Relaxed structures from a DFT study of CH on Te's site in free-standing monolayer GaTe

They can include metastable forms and reference structures, such as a clean host or a free molecule. Learned potentials proposed many of the starting structures, and made any amorphous part.

A slab (CGa72HTe71, charge +2, net moment 3 μB), relaxed in HSE06:
145
Lattice="24.5458 0 0 -12.2729 21.2573 0 0 0 21" pbc="T T F"
Te -0.001 2.362 7.744
Te 4.091 2.364 7.896
Te 8.201 2.361 7.887
Te 12.274 2.364 7.87
Te 16.346 2.361 7.878
Te 20.451 2.364 7.894
Te -2.048 5.907 7.896
Te 2.048 5.906 7.89
Te 6.158 5.919 7.894
Te 10.239 5.909 7.875
Te 14.309 5.908 7.873
Te 18.387 5.918 7.888
Te 12.273 9.448 7.88
Te -4.099 9.465 7.88
Te 0 9.481 7.851
Te 4.098 9.464 7.881
Te 8.19 9.456 7.874
Te 16.356 9.455 7.873
Te -6.137 12.99 7.869
Te -2.047 13.004 7.859
Te 2.048 13.004 7.859
Te 6.137 12.99 7.87
Te 10.225 12.98 7.874
Te 14.321 12.98 7.874
Te -8.172 16.519 7.883
Te -4.08 16.525 7.858
Te 0 16.534 7.867
Te 4.081 16.526 7.859
Te 8.172 16.52 7.885
Te 12.273 16.509 7.896
Te -10.229 20.075 7.894
Te -6.108 20.06 7.856
Te -2.032 20.071 7.859
Te 2.034 20.072 7.858
Te 6.107 20.061 7.851
Te 10.229 20.076 7.893
Ga -0.001 0.038 9.09
Ga 12.274 0.002 9.126
Ga -2.016 3.525 9.085
Ga 2.012 3.528 9.088
Ga 6.154 3.547 9.096
Ga 18.388 3.547 9.097
Ga 10.248 3.554 9.134
Ga 14.304 3.553 9.134
Ga 0.002 7.131 9.082
Ga 4.1 7.102 9.099
Ga 8.215 7.106 9.131
Ga 12.275 7.093 9.14
Ga 16.332 7.104 9.13
Ga 20.44 7.101 9.096
Ga 6.152 10.638 9.135
Ga 10.234 10.625 9.141
Ga 14.313 10.624 9.14
Ga 18.392 10.638 9.134
Ga -2.047 10.654 9.114
Ga 2.047 10.655 9.115
Ga 12.273 14.133 9.131
Ga -4.092 14.171 9.126
Ga 0 14.176 9.123
Ga 4.091 14.171 9.127
Ga 8.182 14.152 9.135
Ga 16.364 14.151 9.134
Ga -10.22 17.698 9.097
Ga -6.113 17.698 9.114
Ga -2.041 17.712 9.123
Ga 2.042 17.713 9.123
Ga 6.113 17.702 9.114
Ga 10.22 17.7 9.098
Ga -8.146 21.236 9.083
Ga -4.066 21.244 9.114
Ga 4.068 21.248 9.114
Ga 8.144 21.236 9.083
Ga 12.275 0.003 11.579
Ga -0.001 0.446 11.56
Ga -1.662 3.32 11.558
Ga 1.658 3.324 11.558
Ga 6.09 3.544 11.569
Ga 18.452 3.544 11.566
Ga 10.232 3.552 11.589
Ga 14.32 3.551 11.588
Ga 4.065 7.047 11.568
Ga 20.474 7.048 11.566
Ga 0.002 7.116 11.552
Ga 8.205 7.1 11.586
Ga 12.275 7.09 11.594
Ga 16.342 7.098 11.585
Ga -2.045 10.645 11.569
Ga 2.044 10.646 11.569
Ga 6.142 10.626 11.589
Ga 10.231 10.626 11.595
Ga 14.316 10.626 11.594
Ga 18.402 10.626 11.588
Ga 12.273 14.145 11.586
Ga -4.092 14.17 11.579
Ga 0 14.173 11.577
Ga 4.092 14.171 11.579
Ga 8.187 14.166 11.589
Ga 16.359 14.166 11.589
Ga -6.12 17.705 11.569
Ga -2.044 17.713 11.577
Ga 2.044 17.715 11.577
Ga 6.12 17.709 11.569
Ga -10.249 17.755 11.568
Ga 10.25 17.757 11.569
Ga -8.157 21.242 11.554
Ga -4.075 21.247 11.569
Ga 8.156 21.243 11.553
Ga 4.077 21.251 11.569
C -0.001 2.364 12.159
Te 3.955 2.37 12.674
Te 20.588 2.371 12.676
Te -1.986 5.785 12.672
Te 1.984 5.785 12.683
Te -10.301 20.19 12.679
Te 10.301 20.19 12.681
Te 8.147 2.36 12.796
Te 12.275 2.359 12.845
Te 16.4 2.36 12.805
Te 6.128 5.902 12.79
Te 10.228 5.905 12.85
Te 18.417 5.9 12.794
Te -4.071 9.418 12.802
Te 4.07 9.418 12.803
Te 0 9.452 12.809
Te -6.133 12.992 12.845
Te -2.047 12.992 12.836
Te 2.047 12.992 12.836
Te 6.133 12.992 12.845
Te -4.089 16.531 12.837
Te 0 16.534 12.833
Te 4.09 16.532 12.836
Te 12.273 16.543 12.789
Te -8.197 16.566 12.8
Te 8.197 16.567 12.799
Te -6.132 20.074 12.806
Te -2.042 20.077 12.836
Te 2.045 20.078 12.836
Te 6.132 20.076 12.81
Te 14.32 5.904 12.852
Te 8.18 9.449 12.852
Te 12.273 9.448 12.855
Te 16.365 9.448 12.851
Te 10.227 12.991 12.851
Te 14.32 12.991 12.85
H -0.003 2.366 13.256

A slab (CGa72HTe71, net moment 1 μB), relaxed in HSE06:
145
Lattice="24.5458 0 0 -12.2729 21.2573 0 0 0 21" pbc="T T F"
Te 0 2.358 7.783
Te 4.1 2.358 7.843
Te 20.447 2.358 7.839
Te -2.053 5.908 7.848
Te 6.148 5.908 7.836
Te 18.399 5.908 7.837
Te 0 9.466 7.821
Te 12.273 16.524 7.839
Te -10.23 20.069 7.829
Te -6.123 20.066 7.82
Te 6.124 20.066 7.82
Te 10.23 20.069 7.828
Te 8.186 2.361 7.852
Te 12.274 2.364 7.868
Te 16.362 2.361 7.852
Te 2.053 5.909 7.851
Te 10.23 5.904 7.868
Te 14.317 5.904 7.868
Te 8.184 9.448 7.868
Te 12.273 9.447 7.874
Te 16.362 9.448 7.868
Te -4.095 9.45 7.851
Te 4.095 9.451 7.85
Te -6.141 12.988 7.867
Te -2.047 12.992 7.852
Te 2.048 12.992 7.852
Te 6.141 12.988 7.867
Te 10.228 12.988 7.869
Te 14.319 12.988 7.869
Te -8.184 16.531 7.854
Te -4.09 16.529 7.852
Te 0 16.532 7.856
Te 4.091 16.529 7.852
Te 8.184 16.531 7.854
Te -2.043 20.075 7.852
Te 2.043 20.075 7.852
Ga -0.001 0 9.086
Ga -2.04 3.532 9.07
Ga 2.038 3.532 9.066
Ga 6.138 3.548 9.089
Ga 10.224 3.54 9.118
Ga 14.323 3.54 9.118
Ga 18.411 3.547 9.09
Ga -0.002 7.107 9.068
Ga 4.104 7.085 9.088
Ga 8.182 7.084 9.113
Ga 12.274 7.084 9.123
Ga 16.366 7.083 9.113
Ga 20.444 7.084 9.089
Ga -6.135 10.626 9.117
Ga -2.044 10.628 9.097
Ga 2.043 10.629 9.097
Ga 6.136 10.627 9.117
Ga 10.228 10.629 9.123
Ga 14.319 10.629 9.123
Ga -8.184 14.176 9.118
Ga -4.091 14.171 9.109
Ga 0 14.169 9.105
Ga 4.091 14.171 9.109
Ga 8.184 14.177 9.118
Ga 12.273 14.176 9.114
Ga -6.136 17.716 9.098
Ga -2.047 17.713 9.105
Ga 2.047 17.714 9.105
Ga 6.136 17.717 9.098
Ga 10.235 17.718 9.092
Ga 14.311 17.717 9.092
Ga -8.172 21.236 9.071
Ga 8.172 21.239 9.071
Ga -4.095 21.251 9.097
Ga 0.001 21.254 9.109
Ga 4.096 21.252 9.097
Ga -0.001 0.428 11.53
Ga -1.666 3.312 11.532
Ga 1.662 3.312 11.533
Ga 6.07 3.543 11.54
Ga 18.479 3.542 11.541
Ga 4.066 7.028 11.54
Ga 20.481 7.027 11.54
Ga -0.003 7.092 11.526
Ga -2.041 10.618 11.55
Ga 2.041 10.618 11.55
Ga -10.265 17.778 11.543
Ga 10.265 17.779 11.543
Ga -8.186 21.243 11.524
Ga 8.186 21.246 11.524
Ga -4.105 21.254 11.55
Ga 12.273 -0.002 11.561
Ga 10.207 3.537 11.571
Ga 14.34 3.537 11.571
Ga 8.171 7.077 11.566
Ga 12.274 7.081 11.576
Ga 16.377 7.077 11.566
Ga -6.123 10.612 11.571
Ga 6.124 10.613 11.571
Ga 10.225 10.631 11.576
Ga 14.322 10.631 11.576
Ga -8.189 14.192 11.571
Ga -4.092 14.17 11.561
Ga 0 14.166 11.558
Ga 4.092 14.171 11.561
Ga 8.19 14.193 11.571
Ga 12.273 14.189 11.567
Ga -6.143 17.723 11.551
Ga -2.05 17.715 11.558
Ga 2.05 17.715 11.558
Ga 6.143 17.724 11.551
Ga 4.105 21.254 11.55
C -0.001 2.352 12.119
Te 3.953 2.363 12.687
Te 20.592 2.363 12.693
Te -1.985 5.778 12.683
Te 1.984 5.779 12.677
Te -10.303 20.189 12.713
Te 10.302 20.19 12.715
Te 8.13 2.359 12.796
Te 12.273 2.36 12.811
Te 16.417 2.359 12.796
Te 6.117 5.89 12.81
Te 10.219 5.9 12.821
Te 14.328 5.9 12.821
Te 18.43 5.89 12.81
Te -4.065 9.402 12.797
Te 0 9.434 12.801
Te 4.065 9.403 12.797
Te 8.175 9.44 12.82
Te 12.273 9.446 12.825
Te 16.372 9.44 12.82
Te -6.136 12.99 12.812
Te -2.046 12.98 12.806
Te 2.046 12.98 12.806
Te 6.137 12.99 12.812
Te 10.23 13 12.82
Te 14.317 12.999 12.82
Te -4.099 16.536 12.806
Te 0 16.532 12.806
Te 4.1 16.536 12.806
Te -8.208 16.578 12.796
Te 8.209 16.578 12.796
Te 12.273 16.559 12.81
Te -6.149 20.082 12.803
Te -2.053 20.08 12.806
Te 2.054 20.08 12.806
Te 6.15 20.082 12.803
H 0 2.363 13.217

A slab (CGa72HTe71, charge -1), relaxed in HSE06:
145
Lattice="24.5458 0 0 -12.2729 21.2573 0 0 0 21" pbc="T T F"
Te 0 2.362 7.665
Te 4.074 2.366 7.882
Te 8.173 2.364 7.922
Te 12.273 2.365 7.933
Te 16.373 2.364 7.922
Te 20.473 2.366 7.882
Te -2.04 5.887 7.882
Te 2.041 5.887 7.882
Te 6.134 5.903 7.909
Te 10.226 5.904 7.935
Te 14.32 5.904 7.935
Te 18.412 5.903 7.908
Te -4.088 9.439 7.922
Te 4.089 9.439 7.922
Te 8.181 9.447 7.935
Te 12.273 9.448 7.941
Te 16.365 9.447 7.935
Te 0 9.453 7.888
Te -6.139 12.989 7.933
Te -2.047 12.991 7.918
Te 2.047 12.991 7.918
Te 6.14 12.988 7.933
Te 10.228 12.992 7.935
Te 14.318 12.992 7.935
Te -8.188 16.54 7.922
Te -4.091 16.532 7.918
Te 0 16.533 7.922
Te 4.092 16.532 7.918
Te 8.189 16.54 7.922
Te 12.273 16.536 7.909
Te -10.24 20.089 7.882
Te -6.132 20.073 7.888
Te -2.044 20.077 7.918
Te 2.045 20.077 7.918
Te 6.132 20.073 7.888
Te 10.24 20.089 7.882
Ga 4.083 0.004 9.134
Ga 20.463 0.004 9.134
Ga 0 0.097 9.122
Ga -1.961 3.494 9.122
Ga 1.962 3.494 9.121
Ga 0 7.077 9.134
Ga 6.099 3.534 9.155
Ga 10.216 3.536 9.18
Ga 14.33 3.536 9.18
Ga 18.447 3.534 9.155
Ga -4.065 7.057 9.155
Ga 4.065 7.057 9.155
Ga 8.167 7.077 9.177
Ga 12.273 7.081 9.186
Ga 16.379 7.077 9.176
Ga -6.125 10.621 9.18
Ga -2.036 10.62 9.161
Ga 2.036 10.62 9.161
Ga 6.125 10.621 9.18
Ga 10.224 10.631 9.186
Ga 14.323 10.631 9.186
Ga -8.182 14.185 9.18
Ga -4.088 14.173 9.172
Ga 0 14.168 9.169
Ga 4.089 14.173 9.173
Ga 8.183 14.185 9.18
Ga 12.273 14.189 9.177
Ga -6.139 17.727 9.161
Ga -2.048 17.716 9.169
Ga 2.049 17.716 9.169
Ga 6.139 17.727 9.161
Ga -10.239 17.751 9.155
Ga 10.239 17.751 9.155
Ga -4.103 21.253 9.16
Ga 0 21.255 9.172
Ga 4.103 21.253 9.161
Ga 4.069 0.013 11.587
Ga 8.161 -0.002 11.614
Ga 12.273 -0.002 11.624
Ga 16.386 -0.002 11.614
Ga 20.478 0.013 11.586
Ga 0 0.467 11.565
Ga -1.64 3.309 11.565
Ga 1.641 3.309 11.564
Ga 6.035 3.529 11.606
Ga 10.2 3.533 11.633
Ga 14.346 3.533 11.633
Ga 18.511 3.529 11.606
Ga -4.028 7.004 11.606
Ga 4.028 7.004 11.606
Ga 0 7.059 11.587
Ga 8.156 7.071 11.63
Ga 12.273 7.078 11.638
Ga 16.39 7.07 11.629
Ga -6.114 10.609 11.633
Ga -2.033 10.611 11.614
Ga 2.034 10.611 11.614
Ga 6.115 10.609 11.634
Ga 10.221 10.632 11.639
Ga 14.325 10.632 11.639
Ga -8.188 14.2 11.634
Ga -4.089 14.172 11.624
Ga 0 14.165 11.622
Ga 4.09 14.172 11.625
Ga 8.188 14.2 11.634
Ga 12.273 14.201 11.63
Ga -6.146 17.734 11.614
Ga -2.051 17.717 11.622
Ga 2.051 17.717 11.622
Ga 6.146 17.734 11.614
Ga -10.266 17.809 11.607
Ga 10.267 17.809 11.607
C 0 2.362 12.24
Te 3.939 2.37 12.785
Te 20.607 2.369 12.785
Te -1.976 5.769 12.785
Te 1.977 5.769 12.785
Te -10.31 20.204 12.785
Te 10.31 20.203 12.786
Te 8.124 2.362 12.854
Te 12.273 2.361 12.871
Te 16.423 2.362 12.854
Te 6.105 5.886 12.867
Te 10.216 5.9 12.879
Te 14.331 5.9 12.879
Te 18.441 5.886 12.866
Te -4.062 9.397 12.854
Te 0 9.422 12.86
Te 4.062 9.397 12.854
Te 8.172 9.439 12.88
Te 12.273 9.447 12.884
Te 16.374 9.439 12.879
Te -6.136 12.991 12.872
Te -2.046 12.98 12.867
Te 2.046 12.98 12.867
Te 6.136 12.991 12.872
Te 10.23 13.003 12.88
Te 14.317 13.003 12.88
Te -4.1 16.538 12.867
Te 0 16.533 12.867
Te 4.101 16.538 12.867
Te -8.211 16.584 12.854
Te 8.212 16.584 12.854
Te 12.273 16.569 12.867
Te -6.158 20.089 12.86
Te -2.054 20.082 12.867
Te 2.055 20.082 12.867
Te 6.159 20.089 12.86
H 0.001 2.362 13.335

A slab (CGa72HTe71, charge +2, net moment 3 μB), relaxed in r2SCAN+rVV10:
145
Lattice="24.3866 0 0 -12.1933 21.1194 0 0 0 21" pbc="T T F"
Te -0.001 2.347 7.747
Te 4.065 2.349 7.896
Te 8.146 2.346 7.894
Te 12.194 2.348 7.875
Te 16.24 2.346 7.891
Te 20.32 2.35 7.895
Te -2.035 5.867 7.899
Te 2.033 5.868 7.896
Te 6.116 5.88 7.904
Te 10.172 5.87 7.882
Te 14.215 5.87 7.881
Te 18.268 5.879 7.904
Te -4.072 9.403 7.893
Te -0.001 9.419 7.859
Te 4.07 9.403 7.89
Te 8.135 9.395 7.881
Te 12.193 9.387 7.884
Te 16.25 9.395 7.881
Te -6.098 12.907 7.875
Te -2.035 12.921 7.864
Te 2.033 12.921 7.864
Te 6.096 12.907 7.874
Te 10.157 12.896 7.881
Te 14.228 12.896 7.881
Te -8.119 16.413 7.891
Te -4.054 16.418 7.863
Te 0 16.427 7.872
Te 4.053 16.419 7.864
Te 8.118 16.413 7.893
Te 12.193 16.404 7.905
Te -10.164 19.946 7.898
Te -6.07 19.931 7.861
Te -2.019 19.942 7.864
Te 2.019 19.942 7.864
Te 6.068 19.932 7.86
Te 10.162 19.946 7.901
Ga 0 0.043 9.108
Ga 12.193 0.001 9.139
Ga -1.997 3.498 9.104
Ga 1.996 3.501 9.102
Ga 6.109 3.52 9.112
Ga 10.179 3.529 9.148
Ga 14.209 3.529 9.148
Ga 18.275 3.52 9.113
Ga -4.073 7.053 9.114
Ga 0 7.082 9.097
Ga 4.07 7.054 9.113
Ga 8.16 7.059 9.143
Ga 16.226 7.059 9.143
Ga -2.032 10.587 9.127
Ga 2.031 10.587 9.126
Ga 6.111 10.571 9.147
Ga 18.273 10.571 9.148
Ga 12.193 14.044 9.142
Ga -4.065 14.08 9.139
Ga -0.001 14.085 9.135
Ga 4.064 14.08 9.138
Ga 8.126 14.061 9.147
Ga 16.258 14.061 9.147
Ga -10.153 17.588 9.114
Ga -6.074 17.586 9.127
Ga -2.029 17.598 9.135
Ga 2.028 17.598 9.135
Ga 6.072 17.588 9.127
Ga 10.153 17.588 9.115
Ga -8.096 21.101 9.097
Ga -4.042 21.106 9.127
Ga 4.041 21.108 9.127
Ga 8.093 21.102 9.097
Ga 12.194 7.048 9.153
Ga 10.167 10.556 9.153
Ga 14.218 10.556 9.153
Ga -0.001 0.446 11.541
Ga -1.653 3.299 11.54
Ga 1.649 3.303 11.537
Ga 0 7.07 11.537
Ga -8.106 21.106 11.538
Ga 8.104 21.108 11.538
Ga 12.194 0.003 11.565
Ga 6.045 3.518 11.553
Ga 10.163 3.527 11.576
Ga 14.225 3.526 11.576
Ga 18.338 3.517 11.554
Ga -4.038 7 11.555
Ga 4.035 7 11.554
Ga 12.193 7.045 11.581
Ga 8.15 7.054 11.573
Ga 16.235 7.053 11.573
Ga -2.031 10.578 11.556
Ga 2.029 10.578 11.556
Ga 6.101 10.558 11.575
Ga 10.164 10.557 11.58
Ga 14.221 10.557 11.58
Ga 18.284 10.559 11.576
Ga -4.067 14.079 11.565
Ga -0.001 14.082 11.562
Ga 4.065 14.079 11.564
Ga 8.132 14.076 11.575
Ga 12.193 14.054 11.572
Ga 16.253 14.076 11.576
Ga -10.183 17.646 11.554
Ga -6.081 17.593 11.556
Ga -2.031 17.599 11.562
Ga 2.03 17.601 11.563
Ga 6.079 17.594 11.556
Ga 10.182 17.646 11.556
Ga -4.051 21.108 11.556
Ga 4.049 21.11 11.556
C 0 2.351 12.155
Te 3.927 2.355 12.676
Te 20.456 2.355 12.678
Te -1.972 5.747 12.676
Te 1.97 5.748 12.679
Te -10.236 20.061 12.678
Te 10.233 20.061 12.678
Te 8.092 2.344 12.789
Te 12.193 2.343 12.84
Te 16.293 2.344 12.794
Te 6.088 5.863 12.779
Te 10.161 5.866 12.842
Te 14.225 5.866 12.843
Te 18.296 5.863 12.78
Te -4.044 9.358 12.793
Te -0.001 9.393 12.801
Te 4.042 9.358 12.793
Te 8.127 9.388 12.843
Te 12.193 9.387 12.849
Te 16.258 9.388 12.843
Te -6.094 12.909 12.84
Te -2.034 12.91 12.829
Te 2.033 12.91 12.829
Te 6.092 12.909 12.839
Te 10.159 12.907 12.842
Te 14.226 12.908 12.842
Te -4.063 16.425 12.829
Te 0 16.427 12.824
Te 4.062 16.425 12.829
Te 12.193 16.436 12.779
Te -8.144 16.46 12.792
Te 8.143 16.459 12.792
Te -6.094 19.944 12.801
Te -2.029 19.947 12.828
Te 2.029 19.947 12.83
Te 6.092 19.945 12.8
H 0 2.351 13.253

A slab (CGa72HTe71, charge +2, net moment 3 μB), relaxed in rev-vdW-DF2:
145
Lattice="24.6431 0 0 -12.3216 21.3416 0 0 0 21" pbc="T T F"
Te 0 2.372 7.716
Te 0 9.518 7.833
Te -2.056 13.056 7.843
Te 2.056 13.056 7.843
Te -4.096 16.591 7.843
Te 4.097 16.591 7.844
Te -6.134 20.14 7.835
Te 6.133 20.141 7.834
Te -2.04 20.152 7.844
Te 2.042 20.152 7.844
Te 4.107 2.374 7.867
Te 8.233 2.37 7.869
Te 12.323 2.372 7.854
Te 16.411 2.37 7.866
Te 20.536 2.375 7.866
Te -2.055 5.927 7.87
Te 2.055 5.928 7.867
Te 6.181 5.941 7.878
Te 10.279 5.931 7.862
Te 14.365 5.931 7.861
Te 18.462 5.94 7.877
Te -4.114 9.502 7.869
Te 4.114 9.502 7.866
Te 8.222 9.494 7.861
Te 12.322 9.486 7.866
Te 16.422 9.494 7.862
Te -6.161 13.042 7.854
Te 6.161 13.042 7.853
Te 10.265 13.032 7.862
Te 14.379 13.032 7.861
Te -8.204 16.585 7.867
Te 0 16.6 7.854
Te 8.204 16.586 7.869
Te 12.322 16.576 7.878
Te -10.272 20.157 7.87
Te 10.271 20.157 7.872
Ga 0 0.046 9.105
Ga 12.322 0.001 9.136
Ga -2.015 3.534 9.101
Ga 2.016 3.536 9.099
Ga 6.172 3.556 9.104
Ga 10.286 3.565 9.144
Ga 14.361 3.565 9.144
Ga 18.471 3.555 9.105
Ga -4.112 7.125 9.106
Ga 4.111 7.126 9.105
Ga 8.243 7.131 9.139
Ga 16.4 7.131 9.14
Ga 0 7.153 9.089
Ga -2.051 10.696 9.122
Ga 2.052 10.695 9.122
Ga 6.174 10.682 9.143
Ga 18.468 10.682 9.145
Ga -4.107 14.228 9.136
Ga 0 14.231 9.132
Ga 4.108 14.228 9.135
Ga 8.212 14.211 9.143
Ga 12.322 14.194 9.139
Ga 16.431 14.211 9.144
Ga -10.26 17.776 9.106
Ga -6.139 17.773 9.122
Ga -2.051 17.783 9.132
Ga 2.051 17.784 9.132
Ga 6.139 17.775 9.122
Ga 10.261 17.776 9.107
Ga -8.182 21.324 9.089
Ga -4.086 21.328 9.122
Ga 4.087 21.33 9.122
Ga 8.181 21.325 9.089
Ga 12.323 7.122 9.151
Ga 10.274 10.667 9.151
Ga 14.369 10.668 9.151
Ga 12.323 0.003 11.593
Ga 0 0.449 11.566
Ga -1.67 3.334 11.565
Ga 1.669 3.338 11.562
Ga 6.107 3.556 11.577
Ga 10.27 3.563 11.604
Ga 14.377 3.562 11.604
Ga 18.534 3.555 11.577
Ga -4.08 7.071 11.578
Ga 0 7.142 11.56
Ga 4.078 7.071 11.577
Ga 8.234 7.126 11.601
Ga 12.322 7.118 11.61
Ga 16.409 7.126 11.601
Ga -2.051 10.687 11.582
Ga 2.05 10.687 11.582
Ga 6.164 10.668 11.603
Ga 10.272 10.668 11.609
Ga 14.372 10.669 11.609
Ga 18.478 10.669 11.604
Ga -4.109 14.227 11.593
Ga 0 14.228 11.591
Ga 4.108 14.227 11.592
Ga 8.218 14.225 11.603
Ga 12.322 14.205 11.6
Ga 16.425 14.226 11.603
Ga -10.291 17.833 11.578
Ga -6.145 17.78 11.582
Ga -2.054 17.785 11.591
Ga 2.054 17.786 11.591
Ga 6.145 17.781 11.582
Ga 10.292 17.833 11.579
Ga -8.192 21.329 11.561
Ga -4.095 21.33 11.582
Ga 4.095 21.333 11.582
Ga 8.192 21.331 11.561
C 0.001 2.375 12.177
Te 3.967 2.379 12.721
Te 20.674 2.379 12.723
Te -1.99 5.806 12.721
Te 1.989 5.806 12.723
Te -10.343 20.274 12.723
Te 10.342 20.274 12.723
Te 8.176 2.369 12.835
Te 16.468 2.369 12.839
Te 6.151 5.924 12.827
Te 18.492 5.923 12.828
Te -4.085 9.454 12.838
Te 0 9.488 12.847
Te 4.085 9.454 12.838
Te -8.23 16.634 12.838
Te 8.23 16.634 12.837
Te 12.322 16.611 12.827
Te -6.159 20.155 12.847
Te 6.16 20.156 12.846
Te 12.322 2.368 12.885
Te 10.268 5.927 12.888
Te 14.376 5.927 12.888
Te 8.212 9.486 12.888
Te 12.322 9.486 12.894
Te 16.431 9.486 12.888
Te -6.157 13.045 12.885
Te -2.055 13.044 12.874
Te 2.055 13.044 12.874
Te 6.157 13.044 12.884
Te 10.267 13.044 12.887
Te 14.377 13.044 12.887
Te -4.107 16.598 12.874
Te 0 16.6 12.867
Te 4.107 16.598 12.874
Te -2.051 20.158 12.873
Te 2.053 20.158 12.875
H 0.001 2.375 13.284

A slab (CGa72HTe71, charge +1, net moment 2 μB), relaxed in r2SCAN+rVV10:
145
Lattice="24.3866 0 0 -12.1933 21.1194 0 0 0 21" pbc="T T F"
Te 0.002 2.347 7.761
Te 2.045 5.874 7.849
Te 0.007 9.412 7.842
Te 6.077 19.929 7.837
Te 10.159 19.934 7.849
Te 12.192 2.349 7.88
Te 16.244 2.341 7.886
Te 20.32 2.338 7.896
Te 4.065 2.361 7.898
Te 8.139 2.354 7.883
Te -2.024 5.871 7.901
Te 6.108 5.882 7.864
Te 10.163 5.871 7.885
Te 14.215 5.868 7.884
Te 18.273 5.876 7.902
Te -4.067 9.402 7.888
Te 4.07 9.39 7.871
Te 8.13 9.39 7.887
Te 12.19 9.388 7.892
Te 16.25 9.395 7.883
Te -6.098 12.906 7.877
Te -2.032 12.915 7.869
Te 2.036 12.912 7.87
Te 6.1 12.904 7.888
Te 10.157 12.902 7.886
Te 14.223 12.901 7.884
Te -8.127 16.414 7.888
Te -4.055 16.418 7.871
Te 0.002 16.426 7.877
Te 4.062 16.421 7.871
Te 8.126 16.42 7.87
Te 12.184 16.408 7.872
Te -10.171 19.944 7.909
Te -6.074 19.936 7.881
Te -2.02 19.944 7.87
Te 2.026 19.943 7.869
Ga 8.152 0.004 9.127
Ga 12.199 0.002 9.139
Ga 24.359 0.031 9.104
Ga -2.002 3.5 9.094
Ga 1.996 3.527 9.106
Ga 6.109 3.544 9.12
Ga 10.169 3.529 9.147
Ga 14.215 3.524 9.146
Ga 18.28 3.513 9.113
Ga 4.07 7.043 9.123
Ga 8.133 7.047 9.145
Ga -4.065 7.051 9.11
Ga 0.03 7.075 9.097
Ga 16.23 7.055 9.142
Ga -2.016 10.572 9.124
Ga 2.04 10.568 9.128
Ga 6.095 10.558 9.148
Ga 18.279 10.568 9.144
Ga -4.063 14.075 9.138
Ga 0.005 14.079 9.136
Ga 4.065 14.08 9.14
Ga 8.128 14.081 9.147
Ga 12.188 14.067 9.144
Ga 16.255 14.065 9.146
Ga -6.084 17.583 9.126
Ga -2.027 17.598 9.136
Ga 2.036 17.598 9.135
Ga 6.092 17.594 9.127
Ga 10.156 17.596 9.12
Ga 14.213 17.579 9.116
Ga -8.11 21.117 9.096
Ga 4.062 21.101 9.125
Ga 8.108 21.079 9.096
Ga 12.187 7.045 9.152
Ga 10.157 10.561 9.152
Ga 14.217 10.561 9.152
Ga 4.075 0.003 11.544
Ga -0.02 0.44 11.531
Ga -1.653 3.3 11.54
Ga 1.646 3.319 11.527
Ga -4.033 6.996 11.55
Ga 4.034 6.986 11.549
Ga 0.029 7.061 11.529
Ga 14.183 17.634 11.55
Ga 10.188 17.654 11.548
Ga 8.118 21.088 11.527
Ga 8.146 0.005 11.556
Ga 12.199 0.002 11.565
Ga 6.044 3.54 11.55
Ga 10.153 3.526 11.574
Ga 14.231 3.523 11.573
Ga 18.344 3.512 11.55
Ga 8.121 7.04 11.572
Ga 12.186 7.042 11.579
Ga 16.24 7.05 11.571
Ga 6.084 10.545 11.575
Ga -2.013 10.565 11.552
Ga 2.037 10.559 11.554
Ga 10.155 10.562 11.579
Ga 14.22 10.563 11.579
Ga 18.288 10.555 11.572
Ga -4.063 14.075 11.564
Ga 0.005 14.076 11.563
Ga 4.066 14.08 11.566
Ga 8.134 14.096 11.575
Ga 12.188 14.08 11.571
Ga 16.249 14.08 11.573
Ga -6.089 17.587 11.555
Ga -2.029 17.6 11.563
Ga 2.039 17.599 11.563
Ga 6.097 17.601 11.554
Ga 4.072 21.102 11.553
C 0.001 2.349 12.141
Te 20.457 2.343 12.67
Te 3.928 2.367 12.678
Te 1.976 5.747 12.724
Te -1.961 5.751 12.663
Te -10.243 20.057 12.663
Te 10.233 20.057 12.717
Te 12.193 2.345 12.831
Te 16.298 2.34 12.792
Te 8.086 2.352 12.801
Te 6.079 5.864 12.825
Te 10.152 5.867 12.838
Te 14.225 5.865 12.837
Te 18.301 5.86 12.78
Te 4.04 9.344 12.814
Te -4.039 9.356 12.787
Te 0.006 9.382 12.812
Te 8.121 9.383 12.836
Te 12.19 9.388 12.839
Te 16.259 9.388 12.837
Te -6.094 12.908 12.831
Te -2.031 12.902 12.823
Te 2.035 12.9 12.824
Te 6.096 12.907 12.826
Te 10.159 12.913 12.837
Te 14.221 12.913 12.837
Te -4.063 16.423 12.824
Te 0.002 16.426 12.82
Te 4.072 16.428 12.823
Te 12.185 16.442 12.815
Te -8.152 16.46 12.793
Te 8.151 16.469 12.811
Te -6.095 19.947 12.78
Te -2.029 19.948 12.825
Te 2.038 19.948 12.822
Te 6.104 19.945 12.818
H 0.002 2.35 13.239
